Relaxed structures: Pm-3m Na3OCl(100) on P4/nmm BaZrN2(001)

4 cells of Na3OCl(100) on 5 of BaZrN2(001), with [001] along [120]; the film is strained by +5.0% and +5.0% in the plane and −1.8% along its normal. The learned potential PET-MAD placed the film on the substrate, for up to three pairs of terminations. DFT then relaxed up to 6 Å on each side of the interface, with the rest of the substrate held and the rest of the film rigid, and the same atoms of each slab alone.

The interface (30 Ba, 20 Cl, 60 N, 60 Na, 20 O and 30 Zr atoms), relaxed in r2SCAN+rVV10:
220
Lattice="4.1627 8.3253 0 -8.3253 4.1627 0 0 0 60.48" pbc="T T F"
Ba -4.155 2.078 7.842
Ba 0.007 2.078 7.842
Ba -4.155 6.241 7.842
Ba 0.008 6.241 7.842
Ba -4.155 10.404 7.842
N -6.248 4.157 8.19
N -2.086 4.157 8.19
N 2.077 4.157 8.19
N -2.085 8.32 8.19
N 2.077 8.32 8.19
Zr -6.243 4.161 10.166
Zr -2.081 4.161 10.166
Zr -6.243 8.323 10.166
Zr -2.081 8.323 10.166
Zr 2.082 8.323 10.166
N -2.082 2.079 10.903
N -4.16 4.159 10.9
N 0.002 4.159 10.9
N -6.244 6.242 10.903
N -2.082 6.242 10.903
N 2.081 6.242 10.903
N -4.16 8.322 10.9
N 0.002 8.322 10.9
N -2.082 10.404 10.903
N -4.16 12.485 10.9
Zr -4.163 2.081 11.623
Zr 0 2.081 11.623
Zr -4.163 6.244 11.623
Zr 0 6.244 11.623
Zr -4.163 10.406 11.623
N -4.163 2.081 13.613
N 0 2.081 13.613
N -4.163 6.244 13.613
N 0 6.244 13.613
N -4.163 10.407 13.613
Ba -6.244 4.163 13.795
Ba -2.081 4.163 13.795
Ba 2.081 4.163 13.795
Ba -2.081 8.325 13.795
Ba 2.081 8.325 13.795
Ba -4.163 2.081 16.34
Ba 0 2.081 16.34
Ba -4.163 6.244 16.34
Ba 0 6.244 16.34
Ba -4.163 10.407 16.34
N -6.244 4.163 16.523
N -2.081 4.163 16.523
N 2.081 4.163 16.523
N -2.081 8.325 16.523
N 2.081 8.325 16.523
Zr -6.244 4.163 18.515
Zr -2.081 4.163 18.515
Zr 2.081 4.163 18.515
Zr -2.081 8.325 18.515
Zr 2.081 8.325 18.515
N 0 0 19.249
N -2.081 2.081 19.249
N -4.163 4.163 19.249
N 0 4.163 19.249
N -6.244 6.244 19.249
N -2.081 6.244 19.249
N 2.081 6.244 19.249
N -4.163 8.325 19.249
N 0 8.325 19.249
N -2.081 10.407 19.249
Zr -4.163 2.081 19.983
Zr 0 2.081 19.983
Zr -4.163 6.244 19.983
Zr 0 6.244 19.983
Zr -4.163 10.407 19.983
N -4.163 2.081 21.974
N 0 2.081 21.974
N -4.163 6.244 21.974
N 0 6.244 21.974
N -4.163 10.407 21.974
Ba -6.244 4.163 22.157
Ba -2.081 4.163 22.157
Ba 2.081 4.163 22.157
Ba -2.081 8.325 22.157
Ba 2.081 8.325 22.157
Ba -4.163 2.081 24.702
Ba 0 2.081 24.702
Ba -4.163 6.244 24.702
Ba 0 6.244 24.702
Ba -4.163 10.407 24.702
N -6.244 4.163 24.885
N -2.081 4.163 24.885
N 2.081 4.163 24.885
N -2.081 8.325 24.885
N 2.081 8.325 24.885
Zr -6.243 4.139 26.876
Zr -2.082 4.163 26.856
Zr 2.079 4.188 26.876
Zr -2.106 8.325 26.876
Zr 2.105 8.328 26.876
N -6.245 6.245 27.513
N 0 8.327 27.513
N -2.054 2.088 27.622
N -4.157 4.136 27.621
N -8.31 4.162 27.638
N -0.006 4.191 27.622
N -2.11 6.239 27.62
N 2.082 6.261 27.638
N -4.179 8.328 27.638
N -2.083 10.392 27.638
Zr 0.06 2.1 28.335
Zr -4.223 6.227 28.334
Zr -0.019 6.305 28.334
Zr 0.017 10.348 28.334
Zr -4.164 10.408 28.383
Ba -2.082 4.164 30.169
N -4.007 2.065 30.313
N 0.019 2.239 30.314
N -4.181 6.088 30.312
N -0.158 6.265 30.313
N -4.164 10.409 30.367
Ba -6.075 3.891 30.647
Ba -2.359 8.158 30.649
Ba 2.353 8.498 30.649
Ba 1.909 4.441 30.65
Na -3.583 2.094 32.664
Na -0.011 2.667 32.665
Na -4.158 5.667 32.663
Na -0.587 6.239 32.663
O -1.365 0.803 33.161
O -5.452 3.443 33.16
O 1.279 4.892 33.162
O -2.811 7.533 33.161
Na -7.567 4.138 33.624
Na 2.096 7.018 33.636
Na -4.934 8.357 33.634
Na -2.109 9.644 33.633
Na -1.481 1.284 35.306
Na -4.976 3.569 35.305
Na 0.795 4.773 35.306
Na -2.691 7.051 35.306
Cl -2.089 4.169 35.447
Cl -6.252 6.249 35.428
Cl -0.005 8.327 35.429
Cl -4.168 10.414 35.447
O -1.048 1.047 37.491
Na -3.129 2.087 37.491
O -5.21 3.128 37.491
Na -0.007 3.128 37.491
Na -7.292 4.169 37.491
Na -4.17 5.209 37.491
O 1.034 5.209 37.491
Na -1.048 6.25 37.491
O -3.129 7.291 37.491
Na 2.074 7.291 37.491
Na -5.21 8.331 37.491
Na -2.088 9.372 37.491
Na -1.048 1.047 39.668
Na -5.21 3.128 39.668
Cl -2.088 4.169 39.668
Na 1.034 5.209 39.668
Cl -6.251 6.25 39.668
Na -3.129 7.291 39.668
Cl -0.007 8.331 39.668
Cl -4.17 10.413 39.668
O -1.048 1.047 41.845
Na -3.129 2.087 41.845
O -5.21 3.128 41.845
Na -0.007 3.128 41.845
Na -7.292 4.169 41.845
Na -4.17 5.209 41.845
O 1.034 5.209 41.845
Na -1.048 6.25 41.845
O -3.129 7.291 41.845
Na 2.074 7.291 41.845
Na -5.21 8.331 41.845
Na -2.088 9.372 41.845
Na -1.048 1.047 44.022
Na -5.21 3.128 44.022
Cl -2.088 4.169 44.022
Na 1.034 5.209 44.022
Cl -6.251 6.25 44.022
Na -3.129 7.291 44.022
Cl -0.007 8.331 44.022
Cl -4.17 10.413 44.022
O -1.048 1.047 46.199
Na -3.129 2.087 46.199
O -5.21 3.128 46.199
Na -0.007 3.128 46.199
Na -7.292 4.169 46.199
Na -4.17 5.209 46.199
O 1.034 5.209 46.199
Na -1.048 6.25 46.199
O -3.129 7.291 46.199
Na 2.074 7.291 46.199
Na -5.21 8.331 46.199
Na -2.088 9.372 46.199
Na -1.053 1.039 48.378
Na -5.216 3.121 48.378
Cl -2.088 4.174 48.354
Na 1.028 5.202 48.378
Cl -6.251 6.255 48.354
Na -3.135 7.283 48.378
Cl -0.007 8.337 48.354
Cl -4.169 10.418 48.354
Na -3.123 2.092 50.536
Na -0.014 3.13 50.532
Na -7.285 4.173 50.536
Na -4.177 5.211 50.532
Na -1.041 6.255 50.536
Na 2.067 7.293 50.532
Na -5.204 8.336 50.536
Na -2.095 9.374 50.532
O -1.049 1.048 50.569
O -5.212 3.129 50.569
O 1.032 5.21 50.569
O -3.131 7.292 50.569
Cl -2.098 4.159 52.554
Cl -6.261 6.24 52.554
Cl -0.017 8.321 52.554
Cl -4.18 10.403 52.554
Na -1.045 1.048 52.712
Na -5.208 3.129 52.712
Na 1.036 5.21 52.712
Na -3.126 7.292 52.712

The strained slab of Pm-3m Na3OCl(100) alone (20 Cl, 60 Na and 20 O atoms), relaxed in r2SCAN+rVV10:
100
Lattice="4.1627 8.3253 0 -8.3253 4.1627 0 0 0 33.6" pbc="T T F"
O -1.058 1.056 7.017
Na -3.138 2.097 7.012
O -5.221 3.138 7.017
Na -0.016 3.139 7.009
Na -7.301 4.178 7.012
Na -4.179 5.22 7.009
O 1.023 5.219 7.017
Na -1.057 6.259 7.012
O -3.14 7.3 7.017
Na 2.065 7.302 7.009
Na -5.22 8.341 7.012
Na -2.098 9.383 7.009
Cl -2.099 4.182 9.133
Cl -6.261 6.263 9.133
Cl -0.017 8.344 9.133
Cl -4.18 10.426 9.133
Na -1.058 1.055 9.194
Na -5.221 3.137 9.194
Na 1.024 5.218 9.194
Na -3.139 7.299 9.194
O -1.057 1.058 11.37
Na -3.138 2.098 11.37
O -5.22 3.139 11.37
Na -0.016 3.139 11.37
Na -7.301 4.18 11.37
Na -4.179 5.22 11.37
O 1.024 5.22 11.37
Na -1.057 6.261 11.37
O -3.138 7.302 11.37
Na 2.065 7.302 11.37
Na -5.22 8.342 11.37
Na -2.098 9.383 11.37
Na -1.057 1.058 13.547
Na -5.22 3.139 13.547
Cl -2.098 4.18 13.547
Na 1.024 5.22 13.547
Cl -6.26 6.261 13.547
Na -3.138 7.302 13.547
Cl -0.016 8.342 13.547
Cl -4.179 10.424 13.547
O -1.057 1.058 15.724
Na -3.138 2.098 15.724
O -5.22 3.139 15.724
Na -0.016 3.139 15.724
Na -7.301 4.18 15.724
Na -4.179 5.22 15.724
O 1.024 5.22 15.724
Na -1.057 6.261 15.724
O -3.138 7.302 15.724
Na 2.065 7.302 15.724
Na -5.22 8.342 15.724
Na -2.098 9.383 15.724
Na -1.057 1.058 17.901
Na -5.22 3.139 17.901
Cl -2.098 4.18 17.901
Na 1.024 5.22 17.901
Cl -6.26 6.261 17.901
Na -3.138 7.302 17.901
Cl -0.016 8.342 17.901
Cl -4.179 10.424 17.901
O -1.057 1.058 20.078
Na -3.138 2.098 20.078
O -5.22 3.139 20.078
Na -0.016 3.139 20.078
Na -7.301 4.18 20.078
Na -4.179 5.22 20.078
O 1.024 5.22 20.078
Na -1.057 6.261 20.078
O -3.138 7.302 20.078
Na 2.065 7.302 20.078
Na -5.22 8.342 20.078
Na -2.098 9.383 20.078
Cl -2.097 4.185 22.233
Cl -6.26 6.266 22.233
Cl -0.016 8.348 22.233
Cl -4.179 10.429 22.233
Na -1.063 1.05 22.257
Na -5.225 3.132 22.257
Na 1.019 5.213 22.257
Na -3.144 7.294 22.257
O -1.059 1.059 24.448
Na -3.132 2.103 24.415
O -5.221 3.14 24.448
Na -0.023 3.141 24.411
Na -7.295 4.184 24.415
Na -4.186 5.222 24.411
O 1.023 5.221 24.448
Na -1.051 6.266 24.415
O -3.14 7.303 24.448
Na 2.058 7.304 24.411
Na -5.213 8.347 24.415
Na -2.105 9.385 24.411
Cl -2.107 4.17 26.433
Cl -6.27 6.251 26.433
Cl -0.026 8.332 26.433
Cl -4.189 10.414 26.433
Na -1.054 1.059 26.591
Na -5.217 3.14 26.591
Na 1.027 5.221 26.591
Na -3.136 7.303 26.591

The interface (30 Ba, 20 Cl, 60 N, 60 Na, 20 O and 30 Zr atoms), relaxed in r2SCAN+rVV10:
220
Lattice="4.1627 8.3253 0 -8.3253 4.1627 0 0 0 57.6" pbc="T T F"
Ba -4.155 2.078 6.504
Ba 0.007 2.078 6.504
Ba -4.155 6.241 6.504
Ba 0.008 6.241 6.504
Ba -4.155 10.404 6.504
N -6.248 4.157 6.853
N -2.086 4.157 6.853
N 2.077 4.157 6.853
N -2.085 8.32 6.853
N 2.077 8.32 6.853
Zr -6.243 4.161 8.829
Zr -2.081 4.161 8.829
Zr -6.243 8.323 8.829
Zr -2.081 8.323 8.829
Zr 2.082 8.323 8.829
N -2.082 2.079 9.565
N -4.16 4.159 9.562
N 0.002 4.159 9.562
N -6.244 6.242 9.565
N -2.082 6.242 9.565
N 2.081 6.242 9.565
N -4.16 8.322 9.562
N 0.002 8.322 9.562
N -2.082 10.404 9.565
N -4.16 12.485 9.562
Zr -4.163 2.081 10.286
Zr 0 2.081 10.286
Zr -4.163 6.244 10.286
Zr 0 6.244 10.286
Zr -4.163 10.406 10.286
N -4.163 2.081 12.275
N 0 2.081 12.275
N -4.163 6.244 12.275
N 0 6.244 12.275
N -4.163 10.407 12.275
Ba -6.244 4.163 12.458
Ba -2.081 4.163 12.458
Ba 2.081 4.163 12.458
Ba -2.081 8.325 12.458
Ba 2.081 8.325 12.458
Ba -4.163 2.081 15.003
Ba 0 2.081 15.003
Ba -4.163 6.244 15.003
Ba 0 6.244 15.003
Ba -4.163 10.407 15.003
N -6.244 4.163 15.186
N -2.081 4.163 15.186
N 2.081 4.163 15.186
N -2.081 8.325 15.186
N 2.081 8.325 15.186
Zr -6.244 4.163 17.177
Zr -2.081 4.163 17.177
Zr 2.081 4.163 17.177
Zr -2.081 8.325 17.177
Zr 2.081 8.325 17.177
N 0 0 17.911
N -2.081 2.081 17.911
N -4.163 4.163 17.911
N 0 4.163 17.911
N -6.244 6.244 17.911
N -2.081 6.244 17.911
N 2.081 6.244 17.911
N -4.163 8.325 17.911
N 0 8.325 17.911
N -2.081 10.407 17.911
Zr -4.163 2.081 18.645
Zr 0 2.081 18.645
Zr -4.163 6.244 18.645
Zr 0 6.244 18.645
Zr -4.163 10.407 18.645
N -4.163 2.081 20.637
N 0 2.081 20.637
N -4.163 6.244 20.637
N 0 6.244 20.637
N -4.163 10.407 20.637
Ba -6.244 4.163 20.82
Ba -2.081 4.163 20.82
Ba 2.081 4.163 20.82
Ba -2.081 8.325 20.82
Ba 2.081 8.325 20.82
Ba -4.163 2.081 23.364
Ba 0 2.081 23.364
Ba -4.163 6.244 23.364
Ba 0 6.244 23.364
Ba -4.163 10.407 23.364
N -6.244 4.163 23.547
N -2.081 4.163 23.547
N 2.081 4.163 23.547
N -2.081 8.325 23.547
N 2.081 8.325 23.547
Zr -6.223 4.149 25.534
Zr -2.107 4.17 25.54
Zr 2.09 4.186 25.535
Zr -2.086 8.329 25.53
Zr 2.067 8.301 25.54
N -2.101 2.069 26.21
N -0.011 4.183 26.199
N -6.222 6.251 26.19
N -4.155 12.467 26.202
N -2.111 6.258 26.261
N -4.157 8.348 26.291
N -0.017 8.302 26.276
N -2.063 10.397 26.301
N -4.168 4.158 26.362
N 2.072 6.242 26.368
Zr 0.008 2.083 26.882
Zr -0.053 6.218 27.032
Zr -4.188 6.271 27.029
Zr -4.141 10.435 27.03
Zr 0.028 10.366 27.034
N 0.051 2.099 28.815
N -0.197 6.116 29.013
N -4.312 6.389 29.013
Ba -2.111 8.307 29.03
N 0.131 10.255 29.018
N -4.06 10.542 29.016
Ba 1.916 4.229 29.226
Ba -6.181 4.294 29.196
Ba 2.271 8.311 29.302
Ba -2.069 3.893 29.363
Na -0.714 6.041 31.549
Na -4.554 6.731 31.518
Na -3.749 10.685 31.524
Na 0.195 9.802 31.561
Cl -0.662 1.965 31.883
Cl 1.922 6.152 31.915
Cl -4.504 4.079 31.956
Cl -2.307 8.317 32.078
Na 0.76 4.002 33.45
Na -6.689 5.116 33.466
Na -2.371 3.15 33.615
O -1.245 5.234 33.629
O -5.464 7.123 33.593
Na 2.715 8.292 33.588
O 0.645 9.381 33.72
O -3.513 11.352 33.665
Na -4.553 9.243 33.914
Na -3.358 6.117 34.005
Na -1.422 10.427 33.96
Na -0.31 7.342 34.074
Na -5.636 7.113 35.845
Cl -0.307 2.061 35.941
Cl -4.368 4.098 35.947
Na -1.156 4.993 35.863
Cl 1.791 6.168 35.946
Cl -2.457 8.255 35.937
Na 0.886 9.521 35.892
Na -3.589 11.494 35.869
Na -2.375 3.069 38.061
Na 0.747 4.11 38.061
Na -6.538 5.151 38.061
O -1.334 5.151 38.061
Na -3.416 6.191 38.061
O -5.497 7.232 38.061
Na -0.294 7.232 38.061
Na 2.828 8.272 38.061
Na -4.456 9.313 38.061
O 0.747 9.313 38.061
Na -1.334 10.354 38.061
O -3.416 11.394 38.061
Cl -0.294 2.029 40.238
Cl -4.456 4.11 40.238
Na -1.334 5.151 40.238
Cl 1.788 6.191 40.238
Na -5.497 7.232 40.238
Cl -2.375 8.272 40.238
Na 0.747 9.313 40.238
Na -3.416 11.394 40.238
Na -2.375 3.069 42.415
Na 0.747 4.11 42.415
Na -6.538 5.151 42.415
O -1.334 5.151 42.415
Na -3.416 6.191 42.415
O -5.497 7.232 42.415
Na -0.294 7.232 42.415
Na 2.828 8.272 42.415
Na -4.456 9.313 42.415
O 0.747 9.313 42.415
Na -1.334 10.354 42.415
O -3.416 11.394 42.415
Cl -0.294 2.029 44.592
Cl -4.456 4.11 44.592
Na -1.334 5.151 44.592
Cl 1.788 6.191 44.592
Na -5.497 7.232 44.592
Cl -2.375 8.272 44.592
Na 0.747 9.313 44.592
Na -3.416 11.394 44.592
Na -2.375 3.069 46.769
Na 0.747 4.11 46.769
Na -6.538 5.151 46.769
O -1.334 5.151 46.769
Na -3.416 6.191 46.769
O -5.497 7.232 46.769
Na -0.294 7.232 46.769
Na 2.828 8.272 46.769
Na -4.456 9.313 46.769
O 0.747 9.313 46.769
Na -1.334 10.354 46.769
O -3.416 11.394 46.769
Na -1.342 5.143 48.945
Na -5.505 7.225 48.945
Na 0.739 9.306 48.945
Na -3.424 11.387 48.945
Cl -0.298 2.034 49.005
Cl -4.46 4.115 49.005
Cl 1.784 6.196 49.005
Cl -2.379 8.278 49.005
Na -2.374 3.063 51.131
Na 0.747 4.109 51.126
Na -6.536 5.144 51.131
O -1.338 5.148 51.121
Na -3.416 6.191 51.126
O -5.5 7.229 51.121
Na -0.292 7.226 51.131
Na 2.828 8.272 51.126
Na -4.455 9.307 51.131
O 0.744 9.31 51.121
Na -1.334 10.353 51.126
O -3.419 11.392 51.121

The strained slab of Pm-3m Na3OCl(100) alone (20 Cl, 60 Na and 20 O atoms), relaxed in r2SCAN+rVV10:
100
Lattice="4.1627 8.3253 0 -8.3253 4.1627 0 0 0 33.6" pbc="T T F"
Na -1.786 5.359 7.011
Na -5.082 7.021 7.011
Na 1.148 9.077 7.011
Na -3.882 11.58 7.012
Cl -0.422 1.807 7.149
Cl -4.381 4.305 7.147
Cl 1.852 6.366 7.145
Cl -2.492 8.071 7.147
Na 0.718 4.089 8.885
Na -1.367 10.328 8.883
Na -2.41 3.059 9.135
Na -6.556 5.132 9.118
O -1.351 5.131 9.125
O -5.534 7.225 9.124
Na -0.311 7.212 9.145
O 0.71 9.306 9.125
O -3.433 11.376 9.125
Na -4.493 9.304 9.163
Na -3.441 6.18 9.444
Na 2.808 8.271 9.446
Cl -0.279 2.094 11.348
Cl -4.527 4.039 11.349
Na -1.142 5.031 11.308
Cl 1.716 6.115 11.343
Na -5.75 7.303 11.307
Cl -2.359 8.342 11.345
Na 0.5 9.402 11.307
Na -3.216 11.292 11.308
Na -2.403 3.064 13.49
Na 0.719 4.105 13.49
Na -6.565 5.146 13.49
O -1.362 5.146 13.49
Na -3.443 6.186 13.49
O -5.525 7.227 13.49
Na -0.321 7.227 13.49
Na 2.801 8.268 13.49
Na -4.484 9.308 13.49
O 0.719 9.308 13.49
Na -1.362 10.349 13.49
O -3.443 11.389 13.49
Cl -0.321 2.024 15.667
Cl -4.484 4.105 15.667
Na -1.362 5.146 15.667
Cl 1.76 6.186 15.667
Na -5.525 7.227 15.667
Cl -2.403 8.268 15.667
Na 0.719 9.308 15.667
Na -3.443 11.389 15.667
Na -2.403 3.064 17.844
Na 0.719 4.105 17.844
Na -6.565 5.146 17.844
O -1.362 5.146 17.844
Na -3.443 6.186 17.844
O -5.525 7.227 17.844
Na -0.321 7.227 17.844
Na 2.801 8.268 17.844
Na -4.484 9.308 17.844
O 0.719 9.308 17.844
Na -1.362 10.349 17.844
O -3.443 11.389 17.844
Cl -0.321 2.024 20.021
Cl -4.484 4.105 20.021
Na -1.362 5.146 20.021
Cl 1.76 6.186 20.021
Na -5.525 7.227 20.021
Cl -2.403 8.268 20.021
Na 0.719 9.308 20.021
Na -3.443 11.389 20.021
Na -2.403 3.064 22.198
Na 0.719 4.105 22.198
Na -6.565 5.146 22.198
O -1.362 5.146 22.198
Na -3.443 6.186 22.198
O -5.525 7.227 22.198
Na -0.321 7.227 22.198
Na 2.801 8.268 22.198
Na -4.484 9.308 22.198
O 0.719 9.308 22.198
Na -1.362 10.349 22.198
O -3.443 11.389 22.198
Cl -0.326 2.029 24.434
Cl -4.488 4.11 24.434
Na -1.37 5.138 24.375
Cl 1.756 6.192 24.434
Na -5.533 7.22 24.375
Cl -2.407 8.273 24.434
Na 0.711 9.301 24.375
Na -3.451 11.383 24.375
Na -2.401 3.058 26.56
Na 0.719 4.105 26.556
Na -6.564 5.139 26.56
O -1.365 5.143 26.55
Na -3.443 6.186 26.556
O -5.528 7.224 26.55
Na -0.32 7.221 26.56
Na 2.801 8.267 26.556
Na -4.483 9.302 26.56
O 0.716 9.306 26.55
Na -1.362 10.348 26.556
O -3.447 11.387 26.55
